Relaxed structures from a DFT study of Fe on Al's site at the threading edge (a-type) dislocation in AlN (P63mc)

They can include metastable forms and reference structures, such as a clean host or a free molecule. Learned potentials proposed many of the starting structures, and made any amorphous part.

The defect in the perfect supercell (Al335FeN336, charge +2, net moment 3 μB), relaxed in r2SCAN:
672
Lattice="17.088 -18.8346 0 20.1949 18.8346 0 0 0 9.9566" pbc="T T T"
Al 15.496 -14.322 0.015
Al 18.703 -14.3 0.013
Al 1.53 -0.958 0.015
Al 35.719 -0.975 0.012
Al 3.146 1.844 0.015
Al 34.135 1.815 0.015
N 17.078 -17.033 1.799
N 15.534 -14.347 1.895
N 18.652 -14.339 1.895
N 21.749 -14.347 1.889
N 10.878 -11.661 1.886
N 13.984 -11.661 1.888
N 17.09 -11.659 1.891
N 20.199 -11.655 1.887
N 23.304 -11.657 1.884
N 9.322 -8.969 1.883
N 12.429 -8.97 1.884
N 15.535 -8.969 1.885
N 18.643 -8.967 1.885
N 21.75 -8.966 1.883
N 24.857 -8.967 1.881
N 7.766 -6.277 1.883
N 10.873 -6.278 1.882
N 13.98 -6.278 1.882
N 17.088 -6.277 1.882
N 20.195 -6.277 1.881
N 23.303 -6.276 1.88
N 26.41 -6.277 1.88
N 29.517 -6.279 1.881
N 6.209 -3.585 1.885
N 9.317 -3.586 1.883
N 12.425 -3.587 1.881
N 15.533 -3.587 1.88
N 18.641 -3.587 1.879
N 21.749 -3.586 1.879
N 24.857 -3.586 1.88
N 27.964 -3.587 1.882
N 31.071 -3.589 1.884
N 1.544 -0.898 1.894
N 4.651 -0.892 1.891
N 7.761 -0.895 1.885
N 10.87 -0.896 1.881
N 13.979 -0.897 1.879
N 17.087 -0.897 1.879
N 20.195 -0.896 1.879
N 23.303 -0.896 1.879
N 26.411 -0.896 1.881
N 29.518 -0.897 1.885
N 32.625 -0.898 1.891
N 35.727 -0.911 1.895
N 3.102 1.803 1.894
N 6.207 1.796 1.886
N 9.316 1.794 1.883
N 12.425 1.793 1.88
N 15.533 1.793 1.879
N 18.642 1.793 1.878
N 21.75 1.794 1.879
N 24.858 1.794 1.88
N 27.966 1.794 1.883
N 31.074 1.793 1.888
N 34.175 1.794 1.894
N 7.766 4.486 1.884
N 10.873 4.484 1.881
N 13.98 4.483 1.879
N 17.088 4.483 1.878
N 20.196 4.484 1.879
N 23.304 4.484 1.88
N 26.412 4.484 1.882
N 29.521 4.484 1.885
N 32.63 4.482 1.89
N 9.321 7.175 1.881
N 12.428 7.174 1.88
N 15.535 7.173 1.879
N 18.642 7.173 1.879
N 21.75 7.174 1.88
N 24.858 7.175 1.881
N 27.965 7.175 1.883
N 10.875 9.866 1.88
N 13.982 9.864 1.88
N 17.089 9.863 1.881
N 20.196 9.864 1.881
N 23.303 9.865 1.882
N 26.41 9.867 1.882
N 15.535 12.553 1.883
N 18.642 12.553 1.884
N 21.748 12.555 1.884
N 24.854 12.559 1.883
N 17.087 15.242 1.887
N 20.194 15.245 1.889
N 23.297 15.25 1.886
Al 13.969 -15.239 2.495
Al 17.095 -15.176 2.476
Al 20.213 -15.23 2.495
Al 12.423 -12.549 2.479
Al 15.532 -12.53 2.487
Al 18.651 -12.525 2.487
Al 21.759 -12.543 2.478
Al 10.873 -9.862 2.474
Al 13.98 -9.855 2.476
Al 23.307 -9.857 2.473
Al 26.412 -9.863 2.47
Al 17.09 -9.849 2.477
Al 20.201 -9.85 2.475
Al 9.321 -7.174 2.472
Al 12.427 -7.17 2.472
Al 15.535 -7.166 2.473
Al 18.643 -7.165 2.472
Al 21.751 -7.167 2.471
Al 24.857 -7.171 2.47
Al 27.961 -7.176 2.47
Al 4.664 -4.491 2.476
Al 7.77 -4.486 2.473
Al 10.875 -4.483 2.471
Al 13.981 -4.48 2.47
Al 17.088 -4.479 2.47
Al 20.195 -4.479 2.469
Al 23.302 -4.481 2.469
Al 26.407 -4.484 2.47
Al 29.51 -4.489 2.472
Al 3.119 -1.808 2.486
Al 6.22 -1.798 2.477
Al 9.324 -1.794 2.473
Al 12.429 -1.792 2.47
Al 15.535 -1.791 2.469
Al 18.641 -1.791 2.468
Al 21.748 -1.791 2.468
Al 24.853 -1.793 2.47
Al 27.957 -1.796 2.472
Al 31.058 -1.803 2.477
Al 34.155 -1.818 2.487
Al 1.603 0.868 2.479
Al 4.678 0.894 2.486
Al 7.774 0.896 2.475
Al 10.877 0.897 2.471
Al 13.982 0.897 2.469
Al 17.088 0.897 2.468
Al 20.195 0.897 2.468
Al 23.301 0.897 2.469
Al 26.405 0.896 2.471
Al 29.507 0.894 2.476
Al 32.601 0.887 2.487
Al 35.673 0.856 2.475
Al 6.225 3.593 2.478
Al 9.327 3.589 2.473
Al 12.43 3.587 2.469
Al 15.536 3.586 2.468
Al 18.642 3.586 2.468
Al 21.748 3.586 2.468
Al 24.854 3.587 2.47
Al 27.959 3.587 2.473
Al 31.062 3.589 2.479
Al 7.774 6.283 2.473
Al 10.878 6.279 2.47
Al 13.982 6.276 2.469
Al 17.088 6.275 2.468
Al 20.195 6.275 2.469
Al 23.302 6.276 2.47
Al 26.408 6.277 2.471
Al 29.513 6.28 2.474
Al 12.428 8.966 2.47
Al 15.534 8.963 2.47
Al 18.641 8.962 2.47
Al 21.749 8.963 2.47
Al 24.856 8.966 2.471
Al 27.962 8.969 2.472
Al 17.085 11.649 2.472
Al 20.195 11.649 2.473
Al 13.978 11.653 2.471
Al 23.304 11.652 2.473
Al 26.41 11.657 2.472
Al 15.526 14.337 2.475
Al 18.636 14.333 2.478
Al 21.75 14.336 2.479
Al 20.19 17.016 2.495
N 17.091 -15.256 4.363
N 13.987 -15.25 4.39
N 20.195 -15.245 4.388
N 12.433 -12.559 4.379
N 15.539 -12.56 4.384
N 18.642 -12.556 4.383
N 21.748 -12.554 4.377
N 10.876 -9.867 4.374
N 13.983 -9.867 4.376
N 17.089 -9.865 4.376
N 20.195 -9.864 4.375
N 23.302 -9.864 4.372
N 26.408 -9.866 4.37
N 9.32 -7.175 4.372
N 12.428 -7.175 4.372
N 15.534 -7.174 4.372
N 18.641 -7.173 4.371
N 21.748 -7.173 4.37
N 24.855 -7.174 4.37
N 27.962 -7.175 4.37
N 4.657 -4.481 4.375
N 7.764 -4.483 4.373
N 10.872 -4.484 4.371
N 13.98 -4.484 4.37
N 17.087 -4.483 4.369
N 20.195 -4.483 4.369
N 23.302 -4.483 4.369
N 26.409 -4.484 4.37
N 29.516 -4.485 4.371
N 3.1 -1.789 4.382
N 6.208 -1.791 4.376
N 9.316 -1.793 4.372
N 12.425 -1.793 4.37
N 15.533 -1.793 4.368
N 18.641 -1.793 4.368
N 21.749 -1.793 4.368
N 24.857 -1.793 4.369
N 27.964 -1.794 4.372
N 31.071 -1.795 4.376
N 34.177 -1.795 4.382
N 1.54 0.905 4.366
N 4.652 0.9 4.382
N 7.761 0.898 4.375
N 10.87 0.897 4.37
N 13.979 0.897 4.368
N 17.087 0.897 4.367
N 20.196 0.897 4.367
N 23.304 0.898 4.368
N 26.412 0.897 4.371
N 29.521 0.896 4.375
N 32.63 0.895 4.384
N 35.74 0.899 4.363
N 6.212 3.588 4.377
N 9.319 3.587 4.372
N 12.426 3.587 4.369
N 15.534 3.587 4.368
N 18.642 3.587 4.367
N 21.75 3.588 4.368
N 24.858 3.588 4.37
N 27.967 3.587 4.373
N 31.075 3.586 4.378
N 7.766 6.279 4.373
N 10.873 6.277 4.37
N 13.98 6.277 4.368
N 17.088 6.277 4.368
N 20.196 6.278 4.368
N 23.304 6.278 4.369
N 26.412 6.278 4.371
N 29.52 6.277 4.374
N 12.427 8.968 4.369
N 15.534 8.967 4.369
N 18.642 8.968 4.37
N 21.75 8.968 4.37
N 24.857 8.969 4.371
N 27.964 8.969 4.372
N 13.98 11.658 4.37
N 17.088 11.658 4.372
N 20.195 11.659 4.373
N 23.302 11.66 4.373
N 26.408 11.661 4.372
N 15.534 14.349 4.374
N 18.641 14.348 4.377
N 21.748 14.35 4.377
N 20.194 17.038 4.387
Al 17.083 -17.037 4.959
Al 15.529 -14.34 4.968
Al 18.654 -14.336 4.965
Al 21.765 -14.338 4.969
Al 10.87 -11.655 4.965
Al 13.977 -11.65 4.969
Al 23.311 -11.651 4.963
Al 17.09 -11.644 4.97
Al 20.205 -11.646 4.968
Al 9.32 -8.967 4.962
Al 12.426 -8.964 4.963
Al 15.534 -8.959 4.964
Al 18.644 -8.958 4.963
Al 21.754 -8.96 4.962
Al 24.859 -8.964 4.96
Al 7.768 -6.279 4.961
Al 10.874 -6.276 4.961
Al 13.981 -6.273 4.961
Al 17.089 -6.271 4.96
Al 20.197 -6.271 4.96
Al 23.304 -6.273 4.959
Al 26.409 -6.277 4.959
Al 29.514 -6.282 4.96
Al 6.216 -3.591 4.964
Al 9.322 -3.587 4.961
Al 12.428 -3.585 4.96
Al 15.535 -3.584 4.959
Al 18.642 -3.583 4.958
Al 21.748 -3.584 4.958
Al 24.854 -3.586 4.959
Al 27.959 -3.59 4.96
Al 31.063 -3.595 4.963
Al 1.552 -0.91 4.965
Al 4.666 -0.9 4.969
Al 7.771 -0.897 4.964
Al 10.876 -0.896 4.96
Al 13.982 -0.895 4.958
Al 17.088 -0.895 4.957
Al 20.195 -0.895 4.957
Al 23.301 -0.896 4.958
Al 26.406 -0.897 4.96
Al 29.509 -0.9 4.964
Al 32.612 -0.906 4.97
Al 35.724 -0.915 4.965
Al 3.117 1.802 4.965
Al 6.222 1.798 4.968
Al 9.325 1.795 4.962
Al 12.43 1.794 4.959
Al 15.535 1.794 4.957
Al 18.642 1.794 4.957
Al 21.748 1.794 4.957
Al 24.853 1.794 4.959
Al 27.958 1.794 4.962
Al 31.06 1.794 4.969
Al 34.166 1.795 4.968
Al 7.776 4.489 4.963
Al 10.879 4.485 4.96
Al 13.983 4.483 4.958
Al 17.089 4.482 4.957
Al 20.195 4.482 4.957
Al 23.301 4.483 4.958
Al 26.407 4.484 4.96
Al 29.51 4.486 4.964
Al 32.612 4.491 4.971
Al 9.326 7.178 4.96
Al 12.43 7.174 4.958
Al 15.535 7.171 4.958
Al 18.642 7.17 4.958
Al 21.749 7.171 4.958
Al 24.855 7.173 4.96
Al 27.96 7.176 4.961
Al 10.876 9.865 4.959
Al 13.981 9.861 4.959
Al 17.087 9.858 4.959
Al 20.195 9.858 4.96
Al 23.302 9.86 4.96
Al 26.409 9.864 4.961
Al 15.531 12.547 4.961
Al 18.639 12.543 4.963
Al 21.749 12.545 4.963
Al 24.856 12.552 4.962
Al 17.083 15.231 4.968
Al 20.193 15.226 4.969
Al 23.303 15.237 4.968
N 17.081 -17.036 6.869
N 15.546 -14.357 6.881
N 18.641 -14.35 6.874
N 21.748 -14.347 6.868
N 10.879 -11.661 6.865
N 13.986 -11.663 6.869
N 17.09 -11.659 6.869
N 20.197 -11.658 6.867
N 23.303 -11.657 6.862
N 9.322 -8.969 6.862
N 12.429 -8.97 6.863
N 15.535 -8.969 6.864
N 18.642 -8.967 6.863
N 21.75 -8.967 6.861
N 24.857 -8.967 6.859
N 7.766 -6.277 6.861
N 10.873 -6.278 6.861
N 13.98 -6.278 6.86
N 17.088 -6.277 6.86
N 20.195 -6.277 6.859
N 23.303 -6.277 6.859
N 26.41 -6.277 6.859
N 29.517 -6.279 6.86
N 6.209 -3.584 6.864
N 9.317 -3.586 6.861
N 12.425 -3.587 6.859
N 15.533 -3.587 6.858
N 18.641 -3.587 6.858
N 21.749 -3.586 6.858
N 24.857 -3.586 6.858
N 27.964 -3.587 6.86
N 31.071 -3.588 6.863
N 1.544 -0.886 6.877
N 4.653 -0.893 6.869
N 7.761 -0.895 6.864
N 10.87 -0.897 6.86
N 13.979 -0.897 6.858
N 17.087 -0.897 6.857
N 20.195 -0.896 6.857
N 23.303 -0.896 6.857
N 26.411 -0.896 6.859
N 29.519 -0.897 6.863
N 32.625 -0.899 6.869
N 35.731 -0.896 6.873
N 3.092 1.796 6.878
N 6.204 1.795 6.869
N 9.315 1.794 6.862
N 12.425 1.793 6.858
N 15.533 1.793 6.857
N 18.642 1.793 6.856
N 21.75 1.794 6.857
N 24.858 1.794 6.859
N 27.967 1.794 6.862
N 31.077 1.792 6.869
N 34.189 1.788 6.881
N 7.766 4.485 6.863
N 10.873 4.484 6.859
N 13.98 4.483 6.857
N 17.088 4.483 6.857
N 20.196 4.484 6.857
N 23.304 4.484 6.858
N 26.413 4.484 6.86
N 29.521 4.483 6.864
N 32.631 4.481 6.871
N 9.321 7.175 6.86
N 12.428 7.174 6.858
N 15.535 7.173 6.857
N 18.642 7.173 6.857
N 21.75 7.174 6.858
N 24.858 7.175 6.859
N 27.965 7.175 6.861
N 10.875 9.866 6.859
N 13.982 9.864 6.858
N 17.089 9.863 6.859
N 20.196 9.864 6.86
N 23.303 9.866 6.86
N 26.41 9.867 6.861
N 15.535 12.554 6.861
N 18.642 12.553 6.862
N 21.748 12.556 6.863
N 24.853 12.559 6.863
N 17.089 15.245 6.866
N 20.193 15.245 6.868
N 23.296 15.253 6.869
Al 17.098 -15.239 7.419
Al 26.411 -9.864 7.449
Al 18.643 -7.165 7.45
Al 21.751 -7.167 7.449
Al 24.856 -7.171 7.448
Al 27.961 -7.176 7.448
Al 10.875 -4.483 7.449
Al 13.981 -4.48 7.448
Al 17.088 -4.479 7.448
Al 20.195 -4.479 7.448
Al 23.302 -4.481 7.447
Al 26.407 -4.484 7.448
Al 29.51 -4.489 7.45
Al 12.429 -1.792 7.448
Al 15.535 -1.791 7.447
Al 18.641 -1.791 7.446
Al 21.748 -1.791 7.447
Al 24.853 -1.793 7.448
Al 27.957 -1.796 7.45
Al 1.546 0.901 7.4
Al 10.876 0.897 7.449
Al 13.982 0.897 7.447
Al 17.088 0.897 7.446
Al 20.195 0.897 7.446
Al 23.301 0.897 7.447
Al 26.406 0.896 7.449
Al 35.729 0.884 7.418
Al 12.43 3.587 7.448
Al 15.536 3.586 7.446
Al 18.642 3.586 7.446
Al 21.748 3.586 7.447
Al 24.854 3.587 7.448
Al 10.878 6.278 7.448
Al 13.982 6.276 7.447
Al 17.088 6.275 7.447
Al 20.195 6.275 7.447
Al 23.302 6.276 7.448
Al 26.408 6.277 7.449
Al 12.428 8.966 7.448
Al 15.534 8.963 7.448
Al 18.641 8.962 7.448
Al 21.749 8.963 7.449
Al 24.856 8.966 7.449
Al 17.085 11.65 7.45
Al 13.978 11.653 7.449
Al 13.975 -15.243 7.457
Al 20.209 -15.232 7.454
Al 12.425 -12.55 7.456
Al 15.538 -12.54 7.455
Al 18.648 -12.535 7.454
Al 21.758 -12.543 7.454
Al 10.873 -9.862 7.452
Al 13.981 -9.857 7.453
Al 17.09 -9.851 7.454
Al 20.2 -9.852 7.452
Al 23.307 -9.858 7.45
Al 9.321 -7.174 7.45
Al 12.428 -7.171 7.45
Al 15.535 -7.167 7.45
Al 4.663 -4.489 7.452
Al 7.769 -4.486 7.451
Al 3.113 -1.799 7.453
Al 6.218 -1.797 7.454
Al 9.323 -1.794 7.45
Al 31.059 -1.802 7.454
Al 34.162 -1.81 7.454
Al 4.667 0.894 7.453
Al 7.772 0.896 7.452
Al 29.51 0.894 7.452
Al 32.612 0.887 7.454
Al 6.224 3.593 7.454
Al 9.326 3.589 7.45
Al 27.959 3.587 7.451
Al 31.063 3.588 7.455
Al 7.774 6.283 7.451
Al 29.513 6.28 7.452
Al 27.962 8.969 7.45
Al 20.195 11.65 7.451
Al 23.303 11.653 7.451
Al 26.41 11.658 7.45
Al 15.527 14.339 7.452
Al 18.636 14.335 7.454
Al 21.75 14.338 7.454
Al 20.19 17.02 7.453
N 23.302 -9.862 9.35
N 26.408 -9.866 9.348
N 18.641 -7.172 9.35
N 21.749 -7.171 9.348
N 24.855 -7.173 9.348
N 27.962 -7.175 9.348
N 10.872 -4.484 9.349
N 13.979 -4.484 9.348
N 17.087 -4.483 9.348
N 20.195 -4.482 9.347
N 23.302 -4.482 9.347
N 26.409 -4.484 9.348
N 29.515 -4.485 9.35
N 12.424 -1.793 9.348
N 15.533 -1.793 9.347
N 18.641 -1.792 9.346
N 21.749 -1.792 9.346
N 24.857 -1.793 9.347
N 27.964 -1.794 9.35
N 10.869 0.897 9.349
N 13.978 0.897 9.347
N 17.087 0.897 9.346
N 20.196 0.898 9.346
N 23.304 0.898 9.347
N 26.413 0.897 9.349
N 9.318 3.587 9.35
N 12.426 3.587 9.347
N 15.534 3.587 9.346
N 18.642 3.587 9.346
N 21.75 3.588 9.346
N 24.859 3.588 9.348
N 10.873 6.277 9.348
N 13.98 6.277 9.347
N 17.088 6.277 9.346
N 20.196 6.278 9.347
N 23.305 6.278 9.348
N 26.413 6.278 9.349
N 12.427 8.967 9.347
N 15.534 8.967 9.347
N 18.642 8.968 9.348
N 21.75 8.968 9.348
N 24.858 8.969 9.349
N 13.979 11.657 9.348
N 17.087 11.656 9.35
N 13.994 -15.253 9.361
N 17.13 -15.26 9.394
N 20.2 -15.234 9.356
N 12.435 -12.559 9.356
N 15.547 -12.565 9.357
N 21.75 -12.55 9.354
N 18.645 -12.547 9.356
N 10.877 -9.867 9.352
N 13.986 -9.868 9.353
N 17.089 -9.864 9.354
N 20.196 -9.859 9.351
N 9.32 -7.174 9.35
N 12.428 -7.176 9.35
N 15.534 -7.174 9.35
N 4.656 -4.477 9.352
N 7.763 -4.481 9.351
N 3.09 -1.775 9.357
N 6.202 -1.788 9.355
N 9.315 -1.792 9.35
N 31.071 -1.795 9.354
N 34.172 -1.802 9.355
N 1.495 0.927 9.385
N 4.633 0.902 9.357
N 7.756 0.897 9.352
N 29.523 0.895 9.352
N 32.639 0.891 9.357
N 35.766 0.866 9.393
N 6.212 3.588 9.354
N 27.968 3.586 9.351
N 31.077 3.584 9.356
N 7.766 6.279 9.351
N 29.521 6.277 9.352
N 27.964 8.969 9.35
N 20.195 11.658 9.351
N 23.303 11.66 9.351
N 26.408 11.662 9.35
N 15.531 14.346 9.351
N 18.638 14.345 9.354
N 21.748 14.35 9.354
N 20.187 17.028 9.356
Fe 17.07 -17.029 9.922
Al 21.775 -14.329 9.947
Al 10.87 -11.655 9.943
Al 13.976 -11.648 9.947
Al 17.094 -11.641 9.95
Al 20.21 -11.636 9.945
Al 23.313 -11.648 9.942
Al 9.32 -8.967 9.94
Al 12.426 -8.964 9.941
Al 15.535 -8.958 9.943
Al 18.645 -8.956 9.942
Al 21.755 -8.957 9.94
Al 24.86 -8.963 9.938
Al 7.768 -6.278 9.94
Al 10.874 -6.276 9.939
Al 13.981 -6.273 9.939
Al 17.088 -6.27 9.939
Al 20.197 -6.27 9.938
Al 23.304 -6.273 9.937
Al 26.409 -6.277 9.937
Al 29.513 -6.282 9.938
Al 6.216 -3.589 9.943
Al 9.322 -3.587 9.94
Al 12.428 -3.585 9.938
Al 15.534 -3.584 9.937
Al 18.642 -3.583 9.936
Al 21.748 -3.584 9.936
Al 24.854 -3.586 9.937
Al 27.958 -3.59 9.939
Al 31.062 -3.596 9.942
Al 7.769 -0.898 9.942
Al 10.875 -0.897 9.938
Al 13.981 -0.896 9.936
Al 17.088 -0.895 9.935
Al 20.195 -0.895 9.935
Al 23.301 -0.896 9.936
Al 26.405 -0.897 9.938
Al 29.509 -0.901 9.942
Al 32.612 -0.911 9.95
Al 6.222 1.8 9.945
Al 9.324 1.795 9.94
Al 12.429 1.794 9.937
Al 15.535 1.794 9.935
Al 18.642 1.794 9.935
Al 21.748 1.794 9.935
Al 24.854 1.794 9.937
Al 27.958 1.793 9.94
Al 31.058 1.794 9.946
Al 7.778 4.49 9.942
Al 10.879 4.485 9.938
Al 13.983 4.483 9.936
Al 17.089 4.482 9.935
Al 20.195 4.482 9.935
Al 23.301 4.483 9.936
Al 26.407 4.484 9.938
Al 29.51 4.486 9.942
Al 32.609 4.493 9.948
Al 9.326 7.178 9.938
Al 12.43 7.174 9.937
Al 15.535 7.171 9.936
Al 18.642 7.17 9.936
Al 21.749 7.171 9.937
Al 24.855 7.173 9.938
Al 27.961 7.176 9.94
Al 10.876 9.865 9.937
Al 13.98 9.86 9.937
Al 17.087 9.857 9.938
Al 20.195 9.857 9.938
Al 23.303 9.86 9.939
Al 26.409 9.864 9.939
Al 15.53 12.545 9.94
Al 18.638 12.54 9.941
Al 21.749 12.543 9.942
Al 24.856 12.552 9.94
Al 17.077 15.222 9.945
Al 20.191 15.212 9.947
Al 23.301 15.235 9.945
Al 4.662 -0.898 9.951
